Relaxed surfaces of HgSnIn2S6 (I41/amd)

Miller indices refer to the conventional cell with roughly a = 7.6 Å, c = 32.2 Å. A slab's termination, or an adsorbate's site, needn't be the most stable one. Unless it was free, the lattice is the bulk crystal's, which may come from another functional.

A (001) slab (4 Hg, 8 In, 24 S and 4 Sn atoms), relaxed in r2SCAN+rVV10:
40
Lattice="7.6482 0 0 0 7.6482 0 0 0 28.0296" pbc="T T F"
S 0 4.112 6.859
S 0 7.36 6.859
S 3.824 3.964 7.44
S 3.824 7.508 7.44
In 1.877 5.736 7.524
In 5.772 5.736 7.524
Hg 0 1.912 7.897
S 1.998 1.912 9.936
S 5.65 1.912 9.936
Sn 3.824 0.073 9.961
Sn 3.824 3.751 9.961
S 2.068 5.736 10.038
S 5.58 5.736 10.038
Hg 0 5.736 11.597
S 3.824 0.072 12.479
S 3.824 3.752 12.479
In 2.006 1.912 12.63
In 5.642 1.912 12.63
S 0 0.216 12.787
S 0 3.608 12.787
S 1.696 1.912 15.243
S 5.952 1.912 15.243
In 0 3.918 15.4
In 0 7.554 15.4
S 1.84 5.736 15.551
S 5.809 5.736 15.551
Hg 3.824 1.912 16.433
S 3.824 3.98 17.991
S 3.824 7.492 17.991
S 0 3.91 18.094
Sn 1.839 5.736 18.069
Sn 5.809 5.736 18.069
S 0 7.562 18.094
Hg 0 1.912 20.133
In 3.824 0.035 20.505
In 3.824 3.789 20.505
S 2.052 5.736 20.589
S 5.596 5.736 20.589
S 2.2 1.912 21.171
S 5.448 1.912 21.171

A (112) slab (8 Hg, 16 In, 48 S and 8 Sn atoms), relaxed in r2SCAN+rVV10 with the first 34 atoms held:
80
Lattice="10.8162 0 0 0 17.0641 0 0 0 24.4929" pbc="T T F"
S 10.781 2.403 10.501
In 8.19 2.593 10.519
Hg 9.464 6.638 10.527
S 5.443 10.935 10.501
In 8.035 11.125 10.519
Hg 6.76 15.17 10.527
S 5.553 2.608 10.759
S 10.671 11.14 10.759
In 5.331 5.131 11.368
In 0.078 13.663 11.368
S 7.967 4.975 11.55
S 2.739 5.294 11.467
S 8.257 13.507 11.55
S 2.669 13.826 11.467
S 5.315 7.653 12.194
S 0.093 16.185 12.194
Sn 2.704 7.675 12.299
Sn 2.704 16.207 12.299
S 0.093 7.697 12.405
S 5.315 16.229 12.405
S 7.967 1.843 13.049
S 8.257 10.375 13.049
S 2.739 1.524 13.132
S 2.669 10.056 13.132
In 5.331 1.687 13.231
In 0.078 10.219 13.231
S 5.553 4.21 13.839
S 10.671 12.742 13.839
Hg 9.464 0.18 14.071
In 8.19 4.225 14.079
S 10.781 4.415 14.097
Hg 6.76 8.712 14.071
In 8.035 12.757 14.079
S 5.443 12.947 14.097
Sn 8.266 0.911 7.165
Sn 7.959 9.443 7.165
S 0.035 0.931 7.273
S 5.374 9.463 7.273
S 2.52 3.715 7.662
S 2.889 12.247 7.662
S 8.244 3.34 8.026
S 7.98 11.872 8.026
In 10.811 3.44 8.236
In 5.413 11.972 8.236
S 0.099 6.011 8.52
S 5.309 14.543 8.52
S 5.187 6.137 8.929
S 0.221 14.669 8.929
In 2.578 5.888 9.034
In 2.83 14.42 9.034
Hg 3.573 2.317 9.308
Hg 1.835 10.849 9.308
Sn 0.056 0.024 9.649
Sn 5.352 8.556 9.649
S 8.269 0.075 9.686
S 7.955 8.607 9.686
S 2.738 8.492 9.811
S 2.671 17.024 9.811
S 2.545 6.869 14.767
S 2.863 15.401 14.767
S 8.097 6.619 14.991
Sn 10.586 6.825 15.012
S 8.127 15.151 14.991
Sn 5.639 15.357 15.012
Hg 3.548 4.638 15.269
Hg 1.86 13.17 15.269
In 2.703 0.863 15.542
In 2.705 9.395 15.542
S 5.307 0.743 15.643
S 0.101 9.275 15.643
S 0.174 0.682 16.048
S 5.234 9.214 16.048
In 0.247 3.153 16.278
In 5.161 11.685 16.278
S 2.677 3.059 16.889
S 2.731 11.591 16.889
S 0.115 6.16 17.4
S 5.293 14.692 17.4
S 9.66 4.554 17.674
S 6.564 13.086 17.674

A (211) slab (16 Hg, 32 In, 96 S and 16 Sn atoms), relaxed in r2SCAN+rVV10 with the first 81 atoms held:
160
Lattice="17.0641 0 0 -5.1419 16.3105 0 0 0 29.7563" pbc="T T F"
S 14.412 7.295 11.422
In 11.076 0.008 11.546
S 5.272 0.788 11.939
S 2.723 8.905 11.852
S 11.255 8.882 11.917
S 13.599 0.508 11.958
Hg 2.353 13.294 11.998
Sn 7.675 1.523 12.161
Sn 5.104 9.678 12.161
Sn 13.636 9.678 12.161
Hg 7.855 6.063 12.323
S 10.078 2.258 12.382
S 1.751 2.538 12.363
S -1.047 10.475 12.404
S 7.485 10.452 12.469
In 4.274 3.038 12.775
S 12.86 12.062 12.899
S 6.796 3.812 13.064
S 15.372 4.011 13.134
S 4.328 12 13.075
Hg 1.037 0.327 13.173
In -1.692 12.864 13.198
In 6.84 12.812 13.344
In 0.83 4.796 13.393
S 3.353 5.444 13.385
S 9.222 13.859 13.476
S 12.09 5.651 13.574
S 0.69 13.762 13.75
Sn 14.493 6.362 13.861
S 6.091 15.272 13.973
S -0.168 7.074 14.148
S -2.441 15.176 14.247
S 8.57 7.281 14.338
In 11.092 7.928 14.33
In -0.06 16.222 14.378
Hg 10.885 12.397 14.549
In 8.472 16.171 14.525
S 7.594 0.724 14.647
S 13.614 8.713 14.589
S 5.126 8.912 14.659
S 16.126 0.663 14.823
In 7.648 9.686 14.947
S 12.969 2.249 15.319
S 4.437 2.272 15.253
S 1.844 10.467 15.341
Hg 4.067 6.662 15.4
S 10.171 10.186 15.359
Sn 6.818 3.046 15.562
Sn 15.35 3.046 15.562
Sn 4.247 11.201 15.562
Hg 4.427 15.741 15.724
S 0.667 3.843 15.805
S 6.65 11.936 15.783
S -1.676 12.216 15.765
S 9.199 3.82 15.871
In 0.846 12.716 16.177
S 14.574 5.429 16.301
S 6.042 5.367 16.477
S 3.368 13.49 16.465
S 11.944 13.69 16.535
In 0.022 6.232 16.599
Hg -2.391 10.005 16.575
In 8.554 6.18 16.746
In -2.598 14.474 16.794
S -0.075 15.122 16.786
S 10.936 7.226 16.877
S 8.662 15.329 16.976
S 2.404 7.13 17.151
Sn 11.065 16.04 17.263
S 7.805 8.64 17.374
S 1.546 0.441 17.55
S -0.728 8.544 17.648
S 10.283 0.648 17.739
In 12.806 1.296 17.731
In 1.654 9.59 17.78
In 10.186 9.539 17.926
S 15.328 2.081 17.99
Hg 12.599 5.765 17.951
S 4.166 10.403 18.049
S 6.84 2.28 18.06
S 12.698 10.341 18.225
S 8.402 11.897 7.008
In 10.199 13.154 8.009
S 12.605 13.856 8.017
S 3.345 7.702 8.534
S 9.505 15.547 8.532
S 2.078 0.947 8.553
Sn 5.835 8.273 8.714
S 0.02 9.379 8.719
Sn 3.556 16.24 8.712
Hg 7.08 12.223 8.968
Sn 11.845 16.272 9.017
S 10.954 1.027 9.116
S 16.099 2.347 9.369
S 7.893 2.313 9.541
Hg 5.744 3.173 9.488
In 2.415 9.88 9.56
S 5.1 10.57 9.683
S 13.645 10.57 9.714
S 1.588 12.245 9.805
In 1.383 2.93 9.896
S 12.681 4.423 9.856
S 3.73 4.16 9.961
In -0.874 11.372 10.077
In 10.459 3.356 10.186
Hg -0.428 7.534 10.203
S 9.471 5.691 10.375
S 10.341 12.249 10.359
Sn 12.816 12.851 10.403
S -1.866 13.673 10.685
S 0.906 5.518 10.784
S 6.819 13.851 10.84
In 3.281 6.604 10.935
In 9.331 14.562 11.004
Hg 14.218 2.826 11.08
In 11.784 6.421 11.219
S 5.817 7.34 11.194
S 3.417 15.58 11.238
S 11.905 15.258 11.279
In 9.416 3.15 18.258
S 0.916 11.94 18.617
S 9.518 11.929 18.617
S 11.836 3.494 18.832
S 3.493 3.891 18.879
Hg 0.939 16.225 18.863
Sn 11.895 12.715 19.069
Sn 5.95 4.668 19.183
S 8.433 5.326 19.173
S 0.082 5.484 19.223
Hg 6.066 8.99 19.218
Sn 3.293 12.651 19.164
S 5.869 13.159 19.195
S -2.775 13.51 19.222
In 2.6 6.287 19.515
Hg 0.107 3.119 19.662
S 11.118 15.097 19.71
In 5.273 15.484 19.745
S 13.725 6.98 19.948
In -3.281 15.904 19.894
S 5.019 6.822 20.07
In -0.976 7.996 20.123
S 2.849 15.011 20.094
S 1.528 8.457 20.316
S 12.446 0.447 20.382
S 10.463 8.631 20.416
Sn 12.869 9.301 20.483
S 4.23 0.121 20.627
Hg 8.724 14.86 20.829
In 3.461 2.44 20.95
In 9.489 10.974 20.985
S 1.064 1.597 21.276
S 7.155 9.93 21.3
S 6.375 3.507 21.356
S 3.234 11.495 21.373
S 11.934 11.704 21.373
S -2.058 9.79 21.462
In 6.333 12.227 21.545
S 8.588 12.988 22.357
S 4.689 3.828 22.504
S 4.249 12.789 22.628

A (101) slab (8 Hg, 16 In, 48 S and 8 Sn atoms), relaxed in r2SCAN+rVV10 with the first 43 atoms held:
80
Lattice="7.6482 0 0 -3.8241 16.6301 0 0 0 30.2909" pbc="T T F"
Sn 1.912 6.556 11.424
Sn 0 14.871 11.424
Sn 3.824 14.871 11.424
S -0.049 0.696 12.004
S 3.873 0.696 12.004
S 1.912 9 12.052
S -1.912 9.233 12.267
In -1.912 11.822 12.555
Hg 5.736 4.613 12.929
S -1.912 14.409 13.144
S 1.912 14.515 13.169
S 0.132 6.17 13.297
S 3.692 6.17 13.297
In 5.736 0.462 13.801
In 0.11 8.752 13.907
In 3.714 8.752 13.907
S -0.205 11.268 14.502
S 4.029 11.268 14.502
S 1.912 3.211 14.613
S 5.736 2.906 14.702
Hg 1.912 12.489 14.79
Sn 1.912 5.677 15.145
Hg -1.912 15.495 15.501
S -1.912 8.448 15.589
S 1.912 8.143 15.678
S 4.029 0.086 15.789
S 7.443 0.086 15.789
In 0.11 2.602 16.384
In 3.714 2.602 16.384
In -1.912 10.892 16.49
S 0.132 5.184 16.994
S 3.692 5.184 16.994
S -1.912 13.469 17.122
S 1.912 13.575 17.147
Hg 5.736 6.741 17.361
In 1.912 16.162 17.736
S 5.736 2.121 18.024
S 1.912 2.354 18.239
S -0.049 10.658 18.287
S 3.873 10.658 18.287
Sn 1.912 4.798 18.867
Sn 0 13.113 18.867
Sn 3.824 13.113 18.867
S -2.021 10.598 7.849
S 3.867 6.055 8.133
S 4.087 1.655 8.186
S -0.229 2.111 8.241
Hg 1.825 0.972 8.734
In 3.73 3.876 9.191
In -1.929 12.509 9.277
In 0.121 4.265 9.494
S 0.292 6.685 9.528
S -1.925 15.117 9.594
Hg 5.351 9.157 9.743
S 1.938 15.188 9.676
S 4.15 6.859 10.021
In 5.763 1.057 10.163
S 5.698 3.616 10.722
S -0.003 12.399 10.889
S 3.816 12.387 10.919
S 2.054 3.927 11.037
S 1.909 7.344 19.221
S 0.001 15.611 19.379
S 3.83 15.611 19.371
S 5.733 7.534 19.705
In -1.913 10.234 20.1
Hg 5.78 2.179 20.467
S -1.913 12.786 20.585
S 0.065 4.491 20.653
S 3.752 4.496 20.654
S 1.914 12.871 20.7
In 1.919 15.453 21.006
In 0.207 7.147 21.076
In 3.609 7.14 21.077
Hg 1.913 10.21 21.64
S -0.302 9.485 22.016
S 4.125 9.476 22.018
S 5.766 0.792 22.416
Sn 1.909 4.027 22.457
S 1.903 6.562 22.927
